Relaxed point defects in Ga3Al5O12 (Cm)

Each is one defect in a periodic cell, named by the atoms that it adds and removes. Nearby atoms may have rearranged, and its site needn't be the most stable one. Unless it was free, the lattice is the bulk crystal's, which may come from another functional.

One interstitial K atom (Al25Ga15KO60, charge +1), loosely relaxed in r2SCAN:
101
Lattice="5.9781 -7.3568 -0.0245 5.9781 7.3568 -0.0245 -2.751 0 11.0606" pbc="T T T"
O 7.837 -4.446 0.623
O 7.838 4.413 0.624
O 7.765 -1.497 0.654
O 7.765 1.461 0.654
O 2.05 -0.018 0.864
Ga 10.66 -0.015 1.025
Ga 4.684 -4.445 1.105
Ga 4.569 -1.487 1.128
Ga 4.575 1.454 1.129
Ga 4.679 4.41 1.104
O 5.776 -5.917 1.226
O 5.772 5.883 1.226
O 5.67 -2.943 1.428
O 5.634 -0.019 1.44
O 5.672 2.911 1.428
Al 7.502 -2.96 1.732
Al 7.504 2.926 1.73
Al 7.474 -0.019 1.766
Al 1.519 -1.511 1.893
Al 1.522 1.477 1.891
O 9.295 -0.021 2.217
O 3.325 -4.458 2.375
O 3.324 4.421 2.376
O 3.309 -1.535 2.506
O 3.311 1.501 2.505
O 7.401 -4.336 3.082
O 7.401 4.301 3.083
O 7.378 -1.413 3.181
O 1.313 -0.017 3.178
O 7.381 1.376 3.181
Al 9.344 -1.521 3.594
Al 9.341 1.488 3.598
O 5.185 -5.713 3.733
O 5.185 5.68 3.734
Al 3.166 -2.995 3.815
Al 3.167 2.961 3.815
Al 3.049 -0.016 3.865
O 4.953 -2.978 4.072
O 4.873 -0.014 4.084
O 4.955 2.943 4.075
Ga 5.894 -1.487 4.332
Ga 5.901 1.454 4.336
Ga 6.102 -4.356 4.396
Ga -0.266 -0.016 4.419
Ga 6.102 4.323 4.398
O 9.745 -0.016 4.509
O 2.906 -4.53 4.924
O 2.908 4.496 4.924
O 2.792 -1.541 4.964
O 2.79 1.507 4.964
K 7.964 -0.035 5.741
O 6.385 -4.392 6.178
O 6.124 -1.482 6.192
O 0.394 -0.018 6.16
O 6.137 1.441 6.194
O 6.386 4.354 6.179
Al 3.234 -4.51 6.663
Al 3.175 -1.537 6.67
Al 3.172 1.501 6.67
Al 3.237 4.472 6.664
O 4.219 -5.933 7.014
O 4.109 -3.008 6.982
O 4.01 -0.017 6.995
O 4.112 2.968 6.98
O 4.22 5.896 7.015
Al 0.093 -1.516 7.235
Al 0.092 1.48 7.234
Al 5.969 -2.952 7.294
Al 5.971 2.913 7.296
Al 5.775 -0.018 7.362
O 1.891 -4.52 7.898
O 1.873 -1.493 7.93
O 1.871 1.457 7.931
O 1.892 4.483 7.895
Al 9.74 -0.018 7.959
O 7.924 -0.018 8.084
O 5.901 -4.397 8.606
O 5.823 -1.474 8.624
O -0.19 -0.018 8.61
O 5.822 1.437 8.624
O 5.902 4.36 8.606
Al 1.713 -2.987 9.273
Al 7.636 -1.465 9.276
Al 1.746 -0.018 9.256
Al 7.635 1.429 9.277
Al 1.714 2.95 9.272
O 3.646 -6.066 9.543
O 3.646 6.028 9.543
O 3.517 -3.002 9.633
O 3.519 -0.019 9.645
O 3.518 2.965 9.632
Ga 4.577 -4.471 9.929
Ga 4.579 4.434 9.931
Ga 4.524 -1.511 9.975
Ga 4.525 1.472 9.975
Ga -1.141 -0.018 10.255
O 1.429 -4.465 10.388
O 1.35 -1.48 10.39
O 7.296 -0.018 10.387
O 1.352 1.444 10.391
O 1.428 4.428 10.386

One interstitial K atom (Al25Ga15KO60, charge -1), loosely relaxed in r2SCAN:
101
Lattice="5.9781 -7.3568 -0.0245 5.9781 7.3568 -0.0245 -2.751 0 11.0606" pbc="T T T"
O 8.01 -1.553 0.636
Ga 3.426 -0.531 0.649
O 1.595 -0.095 0.607
O 8.347 1.651 0.647
O 2.225 2.735 0.638
O 7.778 4.453 0.669
O 6.329 0.41 0.771
O 6.092 -3.468 0.939
Ga 4.58 -4.463 1.034
Ga 4.703 1.312 1.016
Ga 10.614 -0.047 1.058
Ga 4.59 4.271 1.086
O 5.649 -5.947 1.429
O 5.692 2.864 1.424
O 5.56 5.785 1.457
Al 7.672 -3.122 1.657
Al 7.765 0.086 1.688
K 5.365 -1.539 1.828
Al 7.54 2.945 1.763
Al 1.307 -1.566 1.93
Al 1.473 1.475 1.854
O 3.371 -4.291 2.492
O 3.061 -1.436 2.485
O 9.385 -0.007 2.477
O 3.34 4.358 2.489
O 3.217 1.469 2.607
O 7.308 -4.401 3.108
O 7.389 -1.431 3.138
O 1.221 0.005 3.132
O 7.4 1.494 3.086
O 7.252 4.345 3.142
Al 3.115 -2.899 3.803
Al 9.121 -1.491 3.797
Al 3.081 0.019 3.81
Al 9.134 1.516 3.822
Al 3.119 2.881 3.841
O 4.981 -2.848 4.035
O 4.992 -0.026 3.977
O 4.936 -5.832 4.11
O 4.93 2.896 4.119
O 4.931 5.87 4.118
Ga 5.96 -4.355 4.378
Ga -0.07 0.022 4.439
Ga 6.009 1.456 4.356
Ga 5.92 4.378 4.426
Ga 6.084 -1.432 4.489
O 2.8 -1.454 4.947
O 8.811 0.018 4.93
O 2.833 -4.372 4.96
O 2.775 1.444 5.006
O 2.816 4.391 4.961
O 6.39 1.459 6.15
O 6.347 -4.382 6.155
O 6.441 -1.466 6.236
O 0.345 0.008 6.193
O 6.359 4.405 6.175
Al 3.26 -1.458 6.64
Al 9.21 0.009 6.64
Al 3.248 -4.393 6.673
Al 3.284 1.46 6.669
Al 3.244 4.403 6.669
O 4.24 -0.011 6.847
O 4.17 -5.875 6.949
O 4.203 -2.922 6.891
O 4.196 2.942 6.946
O 4.167 5.888 6.935
Al 6.033 -2.952 7.314
Al 0.054 -1.473 7.28
Al 6.049 0.019 7.324
Al 0.057 1.501 7.286
Al 6.041 2.923 7.286
O 1.92 -1.452 7.827
O 1.923 1.469 7.807
O 1.919 -4.403 7.872
O 7.929 0.013 7.898
O 1.945 4.383 7.908
O 5.892 -4.404 8.601
O 5.942 -1.484 8.615
O -0.091 0.018 8.593
O 5.894 1.453 8.62
O 5.913 4.424 8.569
Al 1.822 0.02 9.131
Al 1.773 -2.931 9.224
Al 7.732 -1.499 9.238
Al 7.682 1.494 9.234
Al 1.783 2.941 9.219
O 3.649 -0.036 9.354
O 3.609 -2.916 9.469
O 3.527 -5.815 9.636
O 3.619 2.897 9.638
O 3.565 5.827 9.581
Ga -1.507 0.019 9.801
Ga 4.642 4.37 9.939
Ga 4.602 -1.466 9.963
Ga 4.583 -4.365 10.059
Ga 4.535 1.383 10.168
O 1.526 1.48 10.211
O 1.401 -4.366 10.309
O 1.388 -1.452 10.26
O 7.437 -0.025 10.343
O 1.448 4.386 10.364

One interstitial K atom (Al25Ga15KO60, atomic moments summing to 0.9 μB), loosely relaxed in r2SCAN:
101
Lattice="5.9781 -7.3568 -0.0245 5.9781 7.3568 -0.0245 -2.751 0 11.0606" pbc="T T T"
O 7.963 -1.521 0.645
Ga 3.431 -0.614 0.63
O 1.663 -0.059 0.6
O 8.147 1.579 0.619
O 2.307 2.734 0.646
O 7.792 4.49 0.649
O 6.184 -3.563 0.82
Ga 4.624 -4.49 1.005
Ga 10.555 -0.031 1.054
O 6.047 0.299 1.124
Ga 4.667 1.441 1.105
Ga 4.597 4.342 1.074
O 5.654 -5.972 1.432
O 5.706 2.947 1.412
O 5.568 5.843 1.444
Al 7.713 -3.116 1.645
Al 7.645 0.071 1.724
Al 7.535 2.962 1.741
Al 1.484 1.476 1.832
K 5.291 -1.758 1.853
Al 1.3 -1.541 1.931
O 3.377 -4.291 2.426
O 3.061 -1.393 2.451
O 9.328 0.005 2.461
O 3.3 1.428 2.534
O 3.363 4.375 2.489
O 7.343 -4.427 3.092
O 7.375 -1.479 3.131
O 1.249 0.031 3.134
O 7.405 1.528 3.096
O 7.277 4.368 3.135
Al 3.114 -2.932 3.82
Al 9.12 -1.488 3.795
Al 3.105 0.001 3.812
Al 9.134 1.491 3.812
Al 3.145 2.903 3.841
O 4.991 -0.049 3.997
O 4.941 -5.843 4.097
O 4.98 -2.896 4.067
O 4.947 2.896 4.092
O 4.939 5.878 4.102
Ga 6.011 1.44 4.344
Ga 5.992 -4.388 4.391
Ga -0.054 0.021 4.44
Ga 5.931 4.384 4.41
Ga 6.078 -1.457 4.487
O 2.841 -4.394 4.948
O 2.818 -1.466 4.938
O 8.804 0.006 4.925
O 2.808 1.447 4.972
O 2.826 4.39 4.96
O 6.383 1.457 6.135
O 6.376 -4.401 6.168
O 6.44 -1.472 6.23
O 0.372 0.016 6.197
O 6.371 4.415 6.162
Al 3.264 -1.469 6.642
Al 9.213 0.004 6.633
Al 3.263 -4.402 6.665
Al 3.271 1.466 6.663
Al 3.239 4.408 6.675
O 4.215 -2.931 6.876
O 4.218 -0.008 6.889
O 4.195 2.943 6.94
O 4.174 5.889 6.937
O 4.178 -5.885 6.952
Al 6.039 -2.958 7.317
Al 0.062 -1.466 7.277
Al 6.052 0.013 7.291
Al 0.059 1.496 7.305
Al 6.049 2.936 7.25
O 1.935 -1.445 7.848
O 1.924 -4.401 7.861
O 7.927 0.022 7.887
O 1.939 1.47 7.862
O 1.938 4.394 7.914
O 5.895 -4.413 8.623
O 5.934 -1.467 8.605
O -0.074 0.011 8.608
O 5.911 1.474 8.576
O 5.914 4.435 8.569
Al 1.776 -2.944 9.209
Al 7.723 -1.483 9.225
Al 1.841 0.022 9.157
Al 7.706 1.495 9.204
Al 1.751 2.934 9.251
O 3.609 -2.9 9.433
O 3.649 0.009 9.502
O 3.526 -5.796 9.646
O 3.587 2.93 9.633
O 3.552 5.866 9.587
Ga -1.5 0.047 9.798
Ga 4.619 4.405 9.923
Ga 4.61 -1.466 9.959
Ga 4.634 1.469 10.005
Ga 4.565 -4.338 10.105
O 1.362 -4.387 10.308
O 1.432 -1.459 10.278
O 7.412 0.001 10.332
O 1.489 1.441 10.306
O 1.43 4.409 10.364
